Relaxed crystal structures

HfTe2 (P63mc), relaxed in r2SCAN+rVV10:
{"group": "P6_3mc", "cell": {"a": 3.976, "c": 13.744}, "sites": [["Hf", "2b", "1/3", "2/3", 0], ["Te", "2a", 0, 0, 0.1273], ["Te", "2b", "1/3", "2/3", 0.3734]]}

Hf2AsTe2 (R3m), relaxed in r2SCAN+rVV10:
{"group": "R3m", "cell": {"a": 3.895, "c": 30.103}, "sites": [["As", "3a", 0, 0, 0], ["Hf", "3a", 0, 0, 0.3861], ["Hf", "3a", 0, 0, 0.2805], ["Te", "3a", 0, 0, 0.778], ["Te", "3a", 0, 0, 0.5554]]}

NiHf2Te2 (R3m), relaxed in r2SCAN+rVV10:
{"group": "R3m", "cell": {"a": 3.739, "c": 30.558}, "sites": [["Ni", "3a", 0, 0, 0], ["Hf", "3a", 0, 0, 0.3857], ["Hf", "3a", 0, 0, 0.2808], ["Te", "3a", 0, 0, 0.7793], ["Te", "3a", 0, 0, 0.554]]}

FeHf2Te2 (R3m), relaxed in r2SCAN+rVV10:
{"group": "R3m", "cell": {"a": 3.658, "c": 31.765}, "sites": [["Fe", "3a", 0, 0, 0], ["Hf", "3a", 0, 0, 0.388], ["Hf", "3a", 0, 0, 0.2786], ["Te", "3a", 0, 0, 0.7815], ["Te", "3a", 0, 0, 0.5519]]}

HfTe2 (P63mc), relaxed in optB88-vdW:
{"group": "P6_3mc", "cell": {"a": 3.978, "c": 13.813}, "sites": [["Hf", "2b", "1/3", "2/3", 0], ["Te", "2a", 0, 0, 0.1284], ["Te", "2b", "1/3", "2/3", 0.3724]]}

TlHf2Te4 (R3m), relaxed in r2SCAN+rVV10:
{"group": "R3m", "cell": {"a": 3.97, "c": 46.974}, "sites": [["Tl", "3a", 0, 0, 0], ["Te", "3a", 0, 0, 0.3896], ["Te", "3a", 0, 0, 0.2771], ["Hf", "3a", 0, 0, 0.761], ["Hf", "3a", 0, 0, 0.5722], ["Te", "3a", 0, 0, 0.1309], ["Te", "3a", 0, 0, 0.8691]]}

TlHf2Te4 (P-3m1), no spin, relaxed in r2SCAN+rVV10:
{"group": "P-3m1", "cell": {"a": 3.967, "c": 15.62}, "sites": [["Tl", "1a", 0, 0, 0], ["Te", "2d", "1/3", "2/3", 0.1716], ["Hf", "2c", 0, 0, 0.2857], ["Te", "2d", "1/3", "2/3", 0.6038]]}

InHf2Te4 (R3m), relaxed in r2SCAN+rVV10:
{"group": "R3m", "cell": {"a": 3.955, "c": 46.535}, "sites": [["In", "3a", 0, 0, 0], ["Te", "3a", 0, 0, 0.3881], ["Te", "3a", 0, 0, 0.2786], ["Hf", "3a", 0, 0, 0.7602], ["Hf", "3a", 0, 0, 0.5731], ["Te", "3a", 0, 0, 0.1306], ["Te", "3a", 0, 0, 0.8694]]}

TlHf2Te4 (P-3m1), relaxed in r2SCAN+rVV10:
{"group": "P-3m1", "cell": {"a": 3.967, "c": 15.619}, "sites": [["Tl", "1a", 0, 0, 0], ["Te", "2d", "1/3", "2/3", 0.1716], ["Hf", "2c", 0, 0, 0.2857], ["Te", "2d", "1/3", "2/3", 0.6038]]}

TlHf2Te4 (C2/m), relaxed in r2SCAN+rVV10:
{"group": "I2/m", "cell": {"a": 6.902, "b": 3.982, "c": 17.048, "beta": 89.55}, "sites": [["Tl", "2a", 0, 0, 0], ["Hf", "4i", 0.008, 0, 0.2504], ["Te", "4i", 0.3379, 0, 0.1453], ["Te", "4i", 0.6673, 0, 0.3505]]}
